Relaxed structures: Pm-3m CsPbCl3(100) on I-42d CuInS2(110)

4 cells of CsPbCl3(100) on 3 of CuInS2(110), with [001] along [001]; the film is strained by +3.6% and −1.3% in the plane and −0.1% along its normal. The learned potential PET-MAD placed the film on the substrate, for up to three pairs of terminations. DFT then relaxed up to 6 Å on each side of the interface, with the rest of the substrate held and the rest of the film rigid, and the same atoms of each slab alone.

The interface (48 Cl, 16 Cs, 36 Cu, 36 In, 16 Pb and 72 S atoms), relaxed in r2SCAN+rVV10:
224
Lattice="-9.0945 6.3681 0 -2.1414 -12.7362 0 0 0 57.6" pbc="T T F"
S -10.19 -2.599 6.865
S -3.413 -2.599 6.865
S -5.731 3.769 6.865
S -3.217 -11.893 6.989
S -5.534 -5.525 6.989
S -7.852 0.843 6.989
In -7.569 -6.739 7.597
In -9.886 -0.371 7.597
In -3.109 -0.371 7.597
Cu -2.995 -9.752 7.665
Cu -5.313 -3.384 7.665
Cu -7.631 2.984 7.665
Cu -6.86 -9.424 8.847
Cu -9.178 -3.056 8.847
Cu -2.401 -3.056 8.847
S -4.576 -8.82 8.934
S -6.894 -2.452 8.934
S -9.212 3.916 8.934
In -11.169 -6.338 9.014
In -4.392 -6.338 9.014
In -6.71 0.03 9.014
S -8.906 -5.392 9.154
S -2.13 -5.392 9.154
S -4.447 0.976 9.154
S -7.78 -8.672 10.839
S -10.098 -2.304 10.839
S -3.321 -2.304 10.839
In -3.325 -9.557 10.949
Cu -7.829 -6.369 10.949
In -5.642 -3.189 10.949
Cu -10.147 -0.001 10.949
Cu -3.37 -0.001 10.949
In -7.96 3.179 10.949
S -5.645 -5.664 11.074
S -7.963 0.704 11.074
S -1.186 0.704 11.074
S -9.049 -5.665 12.785
S -2.272 -5.665 12.785
S -4.59 0.704 12.785
Cu -4.459 -6.368 12.898
In -9.006 -3.184 12.898
In -2.229 -3.184 12.898
Cu -6.777 0 12.898
Cu 0 0 12.898
In -4.547 3.184 12.898
S -4.372 -8.664 13.011
S -6.69 -2.296 13.011
S -9.008 4.072 13.011
S -3.213 -11.848 14.729
S -5.531 -5.48 14.729
S -7.849 0.888 14.729
Cu -3.3 -9.552 14.842
In -7.847 -6.368 14.842
In -1.071 -6.368 14.842
Cu -5.618 -3.184 14.842
In -3.388 0 14.842
Cu -7.936 3.184 14.842
S -10.208 -2.481 14.954
S -3.431 -2.48 14.954
S -5.749 3.888 14.954
S -4.502 -8.849 16.672
S -6.819 -2.481 16.672
S -9.137 3.888 16.672
In -4.459 -6.368 16.785
Cu -9.006 -3.184 16.785
Cu -2.229 -3.184 16.785
In -6.777 0 16.785
In 0 0 16.785
Cu -4.547 3.184 16.785
S -8.919 -5.48 16.898
S -2.143 -5.48 16.898
S -4.46 0.888 16.898
S -7.761 -8.664 18.616
S -10.078 -2.296 18.616
S -3.302 -2.296 18.616
In -3.3 -9.552 18.729
Cu -7.847 -6.368 18.729
Cu -1.071 -6.368 18.729
In -5.618 -3.184 18.729
Cu -3.388 0 18.729
In -7.936 3.184 18.729
S -5.661 -5.665 18.842
S -7.978 0.704 18.842
S -1.202 0.704 18.842
S -9.049 -5.665 20.559
S -2.272 -5.665 20.559
S -4.59 0.704 20.559
Cu -4.459 -6.368 20.672
In -9.006 -3.184 20.672
In -2.229 -3.184 20.672
Cu -6.777 0 20.672
Cu 0 0 20.672
In -4.547 3.184 20.672
S -4.372 -8.664 20.785
S -6.69 -2.296 20.785
S -9.008 4.072 20.785
S -3.213 -11.848 22.503
S -5.531 -5.48 22.503
S -7.849 0.888 22.503
Cu -3.3 -9.552 22.616
In -7.847 -6.368 22.616
In -1.071 -6.368 22.616
Cu -5.618 -3.184 22.616
In -3.388 0 22.616
Cu -7.936 3.184 22.616
S -10.208 -2.481 22.729
S -3.431 -2.48 22.729
S -5.749 3.888 22.729
S -4.495 -8.852 24.441
S -6.837 -2.484 24.431
S -9.139 3.897 24.435
Cu -6.679 -9.556 24.547
Cu -2.222 -3.196 24.549
In -11.231 -6.362 24.556
In -4.467 -6.369 24.553
Cu -9.032 -3.178 24.586
In -6.784 -0.005 24.551
S -8.911 -5.48 24.689
S -2.152 -5.489 24.688
S -4.465 0.887 24.668
S -7.731 -8.663 26.38
S -10.093 -2.268 26.425
S -3.323 -2.262 26.353
In -3.295 -9.563 26.494
In -5.633 -3.161 26.491
Cu -3.435 0.023 26.539
S -8.093 0.727 26.544
In -7.895 3.205 26.476
Cu -7.911 -6.378 26.576
Cu -1.237 -6.336 26.636
S -5.678 -5.642 26.61
S -1.222 0.698 26.629
Cu -6.537 -0.15 27.837
Cu -10.866 -6.54 27.926
Cu -4.066 -6.444 27.931
In -2.122 -3.29 28.212
In -8.907 -3.305 28.333
S -4.574 0.698 28.393
In -4.582 3.13 28.446
S -4.444 -8.607 28.485
S -8.904 -5.719 28.503
S -8.964 4.043 28.536
S -2.116 -5.683 28.623
S -6.656 -2.273 28.552
Cl -5.788 3.97 30.409
Cl -9.785 -2.845 30.625
Cl -2.705 -2.646 30.646
Pb -4.762 -0.587 30.911
Pb -9.477 1.763 31.035
Pb -7.464 -5.682 31.221
Pb -3.534 -8.657 31.334
Cl -2.983 1.607 31.572
Cl -7.161 0.507 31.842
Cl -6.229 -3.39 31.943
Cl -1.898 -6.375 32.337
Cl -5.512 -7.143 32.617
Cl -8.738 -5.74 33.64
Cl -9.246 2.889 33.635
Cl -4.378 -0.872 33.808
Cl -2.844 -9.432 33.852
Cs -5.407 2.946 33.885
Cs -8.569 -1.901 34.009
Cs -0.921 -0.099 34.04
Cs -3.93 -4.463 34.178
Pb -3.435 -8.799 36.562
Cl -5.708 -7.207 36.562
Cl -1.763 -6.411 36.562
Pb -7.982 -5.615 36.562
Cl -10.256 -4.023 36.562
Cl -6.31 -3.227 36.562
Cl -2.364 -2.431 36.562
Pb -4.638 -0.839 36.562
Cl -6.911 0.753 36.562
Cl -2.966 1.549 36.562
Pb -9.185 2.345 36.562
Cl -7.513 4.733 36.562
Cl -3.435 -8.799 39.372
Cl -7.982 -5.615 39.372
Cs -4.036 -4.819 39.372
Cs -8.584 -1.635 39.372
Cl -4.638 -0.839 39.372
Cs -0.692 -0.043 39.372
Cl -9.185 2.345 39.372
Cs -5.239 3.141 39.372
Pb -3.435 -8.799 42.182
Cl -5.708 -7.207 42.182
Cl -1.763 -6.411 42.182
Pb -7.982 -5.615 42.182
Cl -10.256 -4.023 42.182
Cl -6.31 -3.227 42.182
Cl -2.364 -2.431 42.182
Pb -4.638 -0.839 42.182
Cl -6.911 0.753 42.182
Cl -2.966 1.549 42.182
Pb -9.185 2.345 42.182
Cl -7.513 4.733 42.182
Cl -3.435 -8.799 44.992
Cl -7.982 -5.615 44.992
Cs -4.036 -4.819 44.992
Cs -8.584 -1.635 44.992
Cl -4.638 -0.839 44.992
Cs -0.692 -0.043 44.992
Cl -9.185 2.345 44.992
Cs -5.239 3.141 44.992
Cl -5.724 -7.215 47.81
Cl -1.765 -6.397 47.805
Cl -10.271 -4.031 47.81
Cl -6.312 -3.213 47.805
Cl -2.38 -2.439 47.81
Cl -6.927 0.745 47.81
Cl -2.968 1.563 47.805
Cl -7.515 4.747 47.805
Pb -3.441 -8.788 47.922
Pb -7.989 -5.604 47.922
Pb -4.644 -0.827 47.922
Pb -9.192 2.357 47.922
Cs -4.029 -4.801 50.128
Cs -8.576 -1.617 50.128
Cs -0.685 -0.025 50.128
Cs -5.232 3.159 50.128
Cl -3.473 -8.813 50.679
Cl -8.02 -5.629 50.679
Cl -4.676 -0.853 50.679
Cl -9.223 2.331 50.679

The strained slab of Pm-3m CsPbCl3(100) alone (48 Cl, 16 Cs and 16 Pb atoms), relaxed in r2SCAN+rVV10:
80
Lattice="-9.0945 6.3681 0 -2.1414 -12.7362 0 0 0 33.6" pbc="T T F"
Cl -10.346 -4.14 6.978
Pb -3.549 -8.857 7.071
Pb -8.018 -5.725 7.066
Cl -2.399 -2.469 7.066
Pb -4.744 -0.906 7.067
Pb -9.228 2.233 7.068
Cl -3.042 1.701 7.35
Cl -7.366 4.733 7.34
Cl -1.714 -6.337 7.492
Cl -6.273 -3.146 7.483
Cl -6.972 0.674 7.815
Cl -5.692 -7.167 7.883
Cs -0.686 -0.021 9.563
Cl -3.137 -9.026 9.682
Cl -8.308 -5.409 9.68
Cs -3.925 -4.646 9.738
Cl -4.294 -0.878 9.681
Cl -9.34 2.671 9.684
Cs -8.688 -1.78 9.759
Cs -5.29 3.107 9.814
Pb -3.441 -8.785 12.529
Cl -5.714 -7.193 12.529
Cl -1.768 -6.397 12.529
Pb -7.988 -5.601 12.529
Cl -10.261 -4.009 12.529
Cl -6.316 -3.213 12.529
Cl -2.37 -2.417 12.529
Pb -4.644 -0.825 12.529
Cl -6.917 0.767 12.529
Cl -2.971 1.563 12.529
Pb -9.191 2.359 12.529
Cl -7.519 4.747 12.529
Cl -3.441 -8.785 15.339
Cl -7.988 -5.601 15.339
Cs -4.042 -4.805 15.339
Cs -8.589 -1.621 15.339
Cl -4.644 -0.825 15.339
Cs -0.698 -0.029 15.339
Cl -9.191 2.359 15.339
Cs -5.245 3.155 15.339
Pb -3.441 -8.785 18.149
Cl -5.714 -7.193 18.149
Cl -1.768 -6.397 18.149
Pb -7.988 -5.601 18.149
Cl -10.261 -4.009 18.149
Cl -6.316 -3.213 18.149
Cl -2.37 -2.417 18.149
Pb -4.644 -0.825 18.149
Cl -6.917 0.767 18.149
Cl -2.971 1.563 18.149
Pb -9.191 2.359 18.149
Cl -7.519 4.747 18.149
Cl -3.441 -8.785 20.959
Cl -7.988 -5.601 20.959
Cs -4.042 -4.805 20.959
Cs -8.589 -1.621 20.959
Cl -4.644 -0.825 20.959
Cs -0.698 -0.029 20.959
Cl -9.191 2.359 20.959
Cs -5.245 3.155 20.959
Cl -5.73 -7.202 23.778
Cl -1.771 -6.384 23.772
Cl -10.277 -4.017 23.778
Cl -6.318 -3.2 23.772
Cl -2.385 -2.425 23.778
Cl -6.933 0.759 23.778
Cl -2.974 1.576 23.772
Cl -7.521 4.76 23.772
Pb -3.447 -8.774 23.89
Pb -7.994 -5.59 23.89
Pb -4.65 -0.814 23.89
Pb -9.197 2.37 23.89
Cs -4.035 -4.787 26.095
Cs -8.582 -1.603 26.095
Cs -0.691 -0.011 26.095
Cs -5.238 3.173 26.095
Cl -3.479 -8.8 26.646
Cl -8.026 -5.616 26.646
Cl -4.681 -0.84 26.646
Cl -9.229 2.344 26.646

The interface (48 Cl, 16 Cs, 36 Cu, 36 In, 16 Pb and 72 S atoms), relaxed in r2SCAN+rVV10:
224
Lattice="-9.0945 6.3681 0 -2.1414 -12.7362 0 0 0 57.6" pbc="T T F"
S -10.19 -2.599 7.04
S -3.413 -2.599 7.04
S -5.731 3.769 7.04
S -3.217 -11.893 7.164
S -5.534 -5.525 7.164
S -7.852 0.843 7.164
Cu -2.995 -9.752 7.84
In -7.569 -6.739 7.773
Cu -5.313 -3.384 7.84
In -9.886 -0.371 7.773
In -3.109 -0.371 7.773
Cu -7.631 2.984 7.84
Cu -6.86 -9.424 9.022
Cu -9.178 -3.056 9.022
Cu -2.401 -3.056 9.022
S -4.576 -8.82 9.109
S -6.894 -2.452 9.109
S -9.212 3.916 9.109
In -11.169 -6.338 9.19
In -4.392 -6.338 9.19
In -6.71 0.03 9.19
S -8.906 -5.392 9.33
S -2.13 -5.392 9.33
S -4.447 0.976 9.33
S -7.78 -8.672 11.015
S -10.098 -2.304 11.015
S -3.321 -2.304 11.015
In -3.325 -9.557 11.124
Cu -7.829 -6.369 11.124
In -5.642 -3.189 11.124
Cu -10.147 -0.001 11.124
Cu -3.37 -0.001 11.124
In -7.96 3.179 11.124
S -5.645 -5.664 11.249
S -7.963 0.704 11.249
S -1.186 0.704 11.249
S -9.049 -5.665 12.961
S -2.272 -5.665 12.961
S -4.59 0.704 12.961
Cu -4.459 -6.368 13.074
In -9.006 -3.184 13.074
In -2.229 -3.184 13.074
Cu -6.777 0 13.074
Cu 0 0 13.074
In -4.547 3.184 13.074
S -4.372 -8.664 13.187
S -6.69 -2.296 13.187
S -9.008 4.072 13.187
S -3.213 -11.848 14.904
S -5.531 -5.48 14.904
S -7.849 0.888 14.904
Cu -3.3 -9.552 15.017
In -7.847 -6.368 15.017
In -1.071 -6.368 15.017
Cu -5.618 -3.184 15.017
In -3.388 0 15.017
Cu -7.936 3.184 15.017
S -10.208 -2.481 15.13
S -3.431 -2.48 15.13
S -5.749 3.888 15.13
S -4.502 -8.849 16.848
S -6.819 -2.481 16.848
S -9.137 3.888 16.848
In -4.459 -6.368 16.961
Cu -9.006 -3.184 16.961
Cu -2.229 -3.184 16.961
In -6.777 0 16.961
In 0 0 16.961
Cu -4.547 3.184 16.961
S -8.919 -5.48 17.074
S -2.143 -5.48 17.074
S -4.46 0.888 17.074
S -7.761 -8.664 18.792
S -10.078 -2.296 18.792
S -3.302 -2.296 18.792
In -3.3 -9.552 18.904
Cu -7.847 -6.368 18.904
Cu -1.071 -6.368 18.904
In -5.618 -3.184 18.904
Cu -3.388 0 18.904
In -7.936 3.184 18.904
S -5.661 -5.665 19.017
S -7.978 0.704 19.017
S -1.202 0.704 19.017
S -9.049 -5.665 20.735
S -2.272 -5.665 20.735
S -4.59 0.704 20.735
Cu -4.459 -6.368 20.848
In -9.006 -3.184 20.848
In -2.229 -3.184 20.848
Cu -6.777 0 20.848
Cu 0 0 20.848
In -4.547 3.184 20.848
S -4.372 -8.664 20.961
S -6.69 -2.296 20.961
S -9.008 4.072 20.961
S -3.213 -11.848 22.678
S -5.531 -5.48 22.678
S -7.849 0.888 22.678
Cu -3.3 -9.552 22.791
In -7.847 -6.368 22.791
In -1.071 -6.368 22.791
Cu -5.618 -3.184 22.791
In -3.388 0 22.791
Cu -7.936 3.184 22.791
S -10.208 -2.481 22.904
S -3.431 -2.48 22.904
S -5.749 3.888 22.904
S -4.535 -8.866 24.599
S -6.812 -2.472 24.615
S -9.126 3.889 24.615
In -4.464 -6.394 24.716
Cu -2.221 -3.17 24.737
In -6.79 0.016 24.748
In -0.024 -0.003 24.742
S -2.164 -5.47 24.839
Cu -8.999 -3.183 24.756
Cu -4.592 3.187 24.772
S -8.931 -5.489 24.861
S -4.467 0.884 24.857
S -10.165 -2.205 26.488
S -7.776 -8.611 26.601
In -5.503 -3.161 26.621
S -3.232 -2.255 26.597
In -3.345 -9.56 26.666
S -5.703 -5.641 26.746
In -7.932 3.198 26.689
Cu -7.952 -6.284 26.829
Cu -1.211 -6.271 26.773
Cu -3.486 0.043 26.78
S -8.065 0.719 26.771
S -1.257 0.71 26.787
In -8.728 -3.568 27.883
Cu -4.123 -6.505 28.039
Cu -6.56 -0.186 28.15
Cu -10.962 -6.454 28.189
In -2.152 -3.375 28.535
In -4.474 3.053 28.518
S -6.711 -2.376 28.636
S -4.376 -8.652 28.702
S -2.182 -5.766 28.748
S -4.583 0.652 28.657
S -9.042 4.097 28.699
S -8.967 -5.75 28.798
Cl -7.327 -8.786 30.816
Cl -3.167 -2.839 30.824
Cl -2.683 -11.506 31.036
Cl -8.018 -0.098 31.031
Cs -6.876 -4.671 31.402
Cs -2.34 -7.885 31.462
Cs -3.805 0.372 31.861
Cs -8.427 3.284 31.87
Pb -2.03 -11.691 33.667
Cl -9.274 -3.06 33.737
Pb -7.764 -0.571 33.689
Pb -6.559 -8.553 33.794
Cl -4.794 -6.192 33.793
Pb -3.169 -3.723 33.791
Cl -8.768 -6.918 33.892
Cl -5.474 -2.229 33.919
Cl -0.982 -5.439 34.125
Cl -1.549 -1.389 34.121
Cl -6.081 1.86 34.143
Cl -4.224 -10.062 34.194
Cl -2.016 -11.698 36.558
Cl -6.563 -8.514 36.558
Cs -2.617 -7.718 36.558
Cs -7.164 -4.534 36.558
Cl -3.219 -3.738 36.558
Cl -7.766 -0.554 36.558
Cs -3.82 0.242 36.558
Cs -8.367 3.426 36.558
Pb -2.016 -11.698 39.368
Cl -4.289 -10.106 39.368
Pb -6.563 -8.514 39.368
Cl -8.836 -6.922 39.368
Cl -4.891 -6.126 39.368
Cl -0.945 -5.33 39.368
Pb -3.219 -3.738 39.368
Cl -9.438 -2.942 39.368
Cl -5.492 -2.146 39.368
Cl -1.546 -1.35 39.368
Pb -7.766 -0.554 39.368
Cl -6.094 1.834 39.368
Cl -2.016 -11.698 42.178
Cl -6.563 -8.514 42.178
Cs -2.617 -7.718 42.178
Cs -7.164 -4.534 42.178
Cl -3.219 -3.738 42.178
Cl -7.766 -0.554 42.178
Cs -3.82 0.242 42.178
Cs -8.367 3.426 42.178
Pb -2.016 -11.698 44.988
Cl -4.289 -10.106 44.988
Pb -6.563 -8.514 44.988
Cl -8.836 -6.922 44.988
Cl -4.891 -6.126 44.988
Cl -0.945 -5.33 44.988
Pb -3.219 -3.738 44.988
Cl -9.438 -2.942 44.988
Cl -5.492 -2.146 44.988
Cl -1.546 -1.35 44.988
Pb -7.766 -0.554 44.988
Cl -6.094 1.834 44.988
Cl -2.018 -11.712 47.856
Cl -6.565 -8.528 47.856
Cs -2.617 -7.735 47.857
Cs -7.164 -4.551 47.857
Cl -3.221 -3.752 47.856
Cl -7.768 -0.568 47.856
Cs -3.82 0.225 47.857
Cs -8.367 3.409 47.857
Cl -4.304 -10.123 50.107
Cl -8.851 -6.939 50.107
Cl -0.959 -5.347 50.107
Cl -5.506 -2.163 50.107
Cl -4.907 -6.151 50.202
Cl -9.454 -2.967 50.202
Cl -1.563 -1.375 50.202
Cl -6.11 1.809 50.202
Pb -2.039 -11.723 50.519
Pb -6.586 -8.539 50.519
Pb -3.242 -3.763 50.519
Pb -7.789 -0.579 50.519

The strained slab of Pm-3m CsPbCl3(100) alone (48 Cl, 16 Cs and 16 Pb atoms), relaxed in r2SCAN+rVV10:
80
Lattice="-9.0945 6.3681 0 -2.1414 -12.7362 0 0 0 33.6" pbc="T T F"
Cl -7.06 -8.446 7.016
Cl -10.908 -5.762 7.017
Cl -2.688 -3.851 7.026
Cl -8.086 -0.078 7.025
Cs -3.768 0.329 7.432
Cs -7.466 -4.934 7.512
Cs -2.361 -7.32 7.551
Cs -8.377 3.433 7.649
Cl -5.584 -2.253 9.034
Cl -4.168 -9.91 9.241
Pb -2.045 -11.698 9.731
Pb -6.575 -8.526 9.73
Pb -3.241 -3.697 9.707
Pb -7.744 -0.544 9.706
Cl -4.942 -6.086 9.759
Cl -9.409 -2.958 9.757
Cl -1.734 -1.212 9.925
Cl -5.922 1.72 9.922
Cl -8.915 -7.011 10.124
Cl -0.934 -5.291 10.15
Cl -2.027 -11.703 12.642
Cl -6.574 -8.519 12.642
Cs -2.628 -7.723 12.642
Cs -7.175 -4.539 12.642
Cl -3.23 -3.743 12.642
Cl -7.777 -0.559 12.642
Cs -3.831 0.237 12.642
Cs -8.378 3.421 12.642
Pb -2.027 -11.703 15.452
Cl -4.3 -10.111 15.452
Pb -6.574 -8.519 15.452
Cl -8.847 -6.927 15.452
Cl -4.902 -6.131 15.452
Cl -0.956 -5.335 15.452
Pb -3.23 -3.743 15.452
Cl -9.449 -2.947 15.452
Cl -5.503 -2.151 15.452
Cl -1.557 -1.355 15.452
Pb -7.777 -0.559 15.452
Cl -6.105 1.829 15.452
Cl -2.027 -11.703 18.262
Cl -6.574 -8.519 18.262
Cs -2.628 -7.723 18.262
Cs -7.175 -4.539 18.262
Cl -3.23 -3.743 18.262
Cl -7.777 -0.559 18.262
Cs -3.831 0.237 18.262
Cs -8.378 3.421 18.262
Pb -2.027 -11.703 21.073
Cl -4.3 -10.111 21.073
Pb -6.574 -8.519 21.073
Cl -8.847 -6.927 21.073
Cl -4.902 -6.131 21.073
Cl -0.956 -5.335 21.073
Pb -3.23 -3.743 21.073
Cl -9.449 -2.947 21.073
Cl -5.503 -2.151 21.073
Cl -1.557 -1.355 21.073
Pb -7.777 -0.559 21.073
Cl -6.105 1.829 21.073
Cl -2.029 -11.717 23.941
Cl -6.576 -8.533 23.941
Cs -2.628 -7.741 23.941
Cs -7.175 -4.557 23.941
Cl -3.232 -3.757 23.941
Cl -7.779 -0.573 23.941
Cs -3.831 0.219 23.941
Cs -8.378 3.403 23.941
Cl -4.314 -10.129 26.191
Cl -8.862 -6.945 26.191
Cl -0.97 -5.353 26.191
Cl -5.517 -2.169 26.191
Cl -4.918 -6.156 26.287
Cl -9.465 -2.972 26.287
Cl -1.574 -1.38 26.287
Cl -6.121 1.804 26.287
Pb -2.05 -11.729 26.604
Pb -6.597 -8.544 26.604
Pb -3.253 -3.768 26.604
Pb -7.8 -0.584 26.604
